Relaxed crystal structures

YIn(CN2)2 (Pbcn), relaxed in r2SCAN:
{"group": "Pbcn", "cell": {"a": 9.767, "b": 8.551, "c": 6.424}, "sites": [["Y", "4c", 0, 0.1058, 0.25], ["In", "4c", 0, 0.6422, 0.25], ["C", "8d", 0.2669, 0.338, 0.4052], ["N", "8d", 0.1553, 0.2792, 0.3884], ["N", "8d", 0.3838, 0.3944, 0.4237]]}

Y6O6(CN2)2Te (P-3m1), relaxed in r2SCAN:
{"group": "P-3m1", "cell": {"a": 3.773, "c": 23.521}, "sites": [["Te", "1a", 0, 0, 0], ["Y", "2d", "1/3", "2/3", 0.0952], ["Y", "2d", "1/3", "2/3", 0.7829], ["Y", "2d", "1/3", "2/3", 0.4394], ["O", "2d", "1/3", "2/3", 0.8803], ["O", "2d", "1/3", "2/3", 0.1924], ["O", "2d", "1/3", "2/3", 0.5357], ["N", "2c", 0, 0, 0.2761], ["C", "2c", 0, 0, 0.3283], ["N", "2c", 0, 0, 0.3805]]}

Y6O6(CN2)2Se (P-3m1), relaxed in r2SCAN:
{"group": "P-3m1", "cell": {"a": 3.749, "c": 23.144}, "sites": [["Se", "1a", 0, 0, 0], ["Y", "2d", "1/3", "2/3", 0.0866], ["Y", "2d", "1/3", "2/3", 0.7887], ["Y", "2d", "1/3", "2/3", 0.438], ["O", "2d", "1/3", "2/3", 0.8878], ["O", "2d", "1/3", "2/3", 0.1857], ["O", "2d", "1/3", "2/3", 0.5364], ["N", "2c", 0, 0, 0.2716], ["C", "2c", 0, 0, 0.3246], ["N", "2c", 0, 0, 0.3777]]}

Y12O12(CN2)4TeSe (P2/m), relaxed in r2SCAN:
{"group": "P2/m", "cell": {"a": 6.516, "b": 3.761, "c": 23.344, "beta": 89.97}, "sites": [["Te", "1a", 0, 0, 0], ["Se", "1e", 0.5, 0.5, 0], ["Y", "2m", 0.3375, 0, 0.0901], ["Y", "2n", 0.8315, 0.5, 0.0921], ["Y", "2m", 0.3332, 0, 0.7852], ["Y", "2n", 0.8317, 0.5, 0.7861], ["Y", "2m", 0.3333, 0, 0.4388], ["Y", "2n", 0.8336, 0.5, 0.4387], ["O", "2m", 0.3333, 0, 0.8835], ["O", "2n", 0.8313, 0.5, 0.8841], ["O", "2m", 0.3348, 0, 0.189], ["O", "2n", 0.8337, 0.5, 0.1895], ["O", "2m", 0.3333, 0, 0.536], ["O", "2n", 0.8333, 0.5, 0.5359], ["N", "2m", 0.0012, 0, 0.2739], ["N", "2n", 0.5003, 0.5, 0.274], ["C", "2m", 0.0009, 0, 0.3265], ["C", "2n", 0.5001, 0.5, 0.3266], ["N", "2m", 0.0004, 0, 0.3791], ["N", "2n", 0.5, 0.5, 0.3792]]}

Y18O18(CN2)6Te2Se (P-31m), relaxed in r2SCAN:
{"group": "P-31m", "cell": {"a": 6.522, "c": 23.403}, "sites": [["Se", "1a", 0, 0, 0], ["Te", "2c", "1/3", "2/3", 0], ["Y", "6k", 0.3295, 0, 0.0925], ["Y", "6k", 0.3338, 0, 0.7847], ["Y", "6k", 0.3333, 0, 0.439], ["O", "6k", 0.3345, 0, 0.8826], ["O", "6k", 0.3324, 0, 0.1903], ["O", "6k", 0.3334, 0, 0.5359], ["N", "2e", 0, 0, 0.2748], ["N", "4h", "1/3", "2/3", 0.2747], ["C", "2e", 0, 0, 0.3272], ["C", "4h", "1/3", "2/3", 0.3271], ["N", "2e", 0, 0, 0.3797], ["N", "4h", "1/3", "2/3", 0.3796]]}

Y12O12(CN2)4TeSe (P21/m), relaxed in r2SCAN:
{"group": "P2_1/m", "cell": {"a": 13.03, "b": 3.761, "c": 23.339, "beta": 90.01}, "sites": [["Te", "2e", 0.1248, 0.25, -0.0001], ["Se", "2e", 0.6248, 0.25, -0.0001], ["Y", "2e", 0.2944, 0.25, 0.0899], ["Y", "2e", 0.7897, 0.25, 0.0923], ["Y", "2e", 0.9579, 0.25, 0.9052], ["Y", "2e", 0.4581, 0.25, 0.9131], ["Y", "2e", 0.2938, 0.25, 0.7859], ["Y", "2e", 0.7889, 0.25, 0.7855], ["Y", "2e", 0.9578, 0.25, 0.216], ["Y", "2e", 0.4596, 0.25, 0.2126], ["Y", "2e", 0.2919, 0.25, 0.4385], ["Y", "2e", 0.7914, 0.25, 0.439], ["Y", "2e", 0.9582, 0.25, 0.5612], ["Y", "2e", 0.4585, 0.25, 0.5613], ["O", "2e", 0.2933, 0.25, 0.8843], ["O", "2e", 0.7895, 0.25, 0.8835], ["O", "2e", 0.9573, 0.25, 0.1186], ["O", "2e", 0.4602, 0.25, 0.1135], ["O", "2e", 0.2939, 0.25, 0.1884], ["O", "2e", 0.7902, 0.25, 0.1899], ["O", "2e", 0.9571, 0.25, 0.8087], ["O", "2e", 0.4588, 0.25, 0.8128], ["O", "2e", 0.292, 0.25, 0.5359], ["O", "2e", 0.7914, 0.25, 0.5361], ["O", "2e", 0.9581, 0.25, 0.4641], ["O", "2e", 0.4585, 0.25, 0.4639], ["N", "2e", 0.1279, 0.25, 0.2743], ["N", "2e", 0.6231, 0.25, 0.2736], ["N", "2e", 0.1259, 0.25, 0.7256], ["N", "2e", 0.6234, 0.25, 0.7264], ["C", "2e", 0.1264, 0.25, 0.3268], ["C", "2e", 0.624, 0.25, 0.3263], ["C", "2e", 0.1257, 0.25, 0.673], ["C", "2e", 0.624, 0.25, 0.6739], ["N", "2e", 0.1248, 0.25, 0.3794], ["N", "2e", 0.6251, 0.25, 0.3788], ["N", "2e", 0.1253, 0.25, 0.6205], ["N", "2e", 0.6248, 0.25, 0.6212]]}

Y12O12(CN2)4TeSe (P2/m), relaxed in r2SCANh:
{"group": "P2/m", "cell": {"a": 6.506, "b": 3.756, "c": 23.306, "beta": 89.97}, "sites": [["Te", "1a", 0, 0, 0], ["Se", "1e", 0.5, 0.5, 0], ["Y", "2m", 0.3377, 0, 0.0902], ["Y", "2n", 0.8317, 0.5, 0.0922], ["Y", "2m", 0.333, 0, 0.7852], ["Y", "2n", 0.8315, 0.5, 0.7862], ["Y", "2m", 0.3333, 0, 0.4388], ["Y", "2n", 0.8336, 0.5, 0.4387], ["O", "2m", 0.3331, 0, 0.8835], ["O", "2n", 0.831, 0.5, 0.8841], ["O", "2m", 0.335, 0, 0.189], ["O", "2n", 0.8339, 0.5, 0.1895], ["O", "2m", 0.3332, 0, 0.536], ["O", "2n", 0.8332, 0.5, 0.536], ["N", "2m", 0.0014, 0, 0.274], ["N", "2n", 0.5006, 0.5, 0.2741], ["C", "2m", 0.001, 0, 0.3265], ["C", "2n", 0.5002, 0.5, 0.3266], ["N", "2m", 0.0005, 0, 0.379], ["N", "2n", 0.5, 0.5, 0.3791]]}

Y12O12(CN2)4TeSe (P-3m1), relaxed in r2SCAN:
{"group": "P-3m1", "cell": {"a": 3.761, "c": 46.662}, "sites": [["Te", "1a", 0, 0, 0], ["Se", "1b", 0, 0, 0.5], ["Y", "2d", "1/3", "2/3", 0.048], ["Y", "2d", "1/3", "2/3", 0.8903], ["Y", "2d", "1/3", "2/3", 0.2219], ["Y", "2d", "1/3", "2/3", 0.7168], ["Y", "2d", "1/3", "2/3", 0.3955], ["Y", "2d", "1/3", "2/3", 0.5429], ["O", "2d", "1/3", "2/3", 0.9395], ["O", "2d", "1/3", "2/3", 0.0971], ["O", "2d", "1/3", "2/3", 0.7654], ["O", "2d", "1/3", "2/3", 0.2706], ["O", "2d", "1/3", "2/3", 0.5919], ["O", "2d", "1/3", "2/3", 0.4445], ["N", "2c", 0, 0, 0.1395], ["C", "2c", 0, 0, 0.1658], ["N", "2c", 0, 0, 0.1921], ["N", "2c", 0, 0, 0.313], ["C", "2c", 0, 0, 0.3393], ["N", "2c", 0, 0, 0.3657]]}
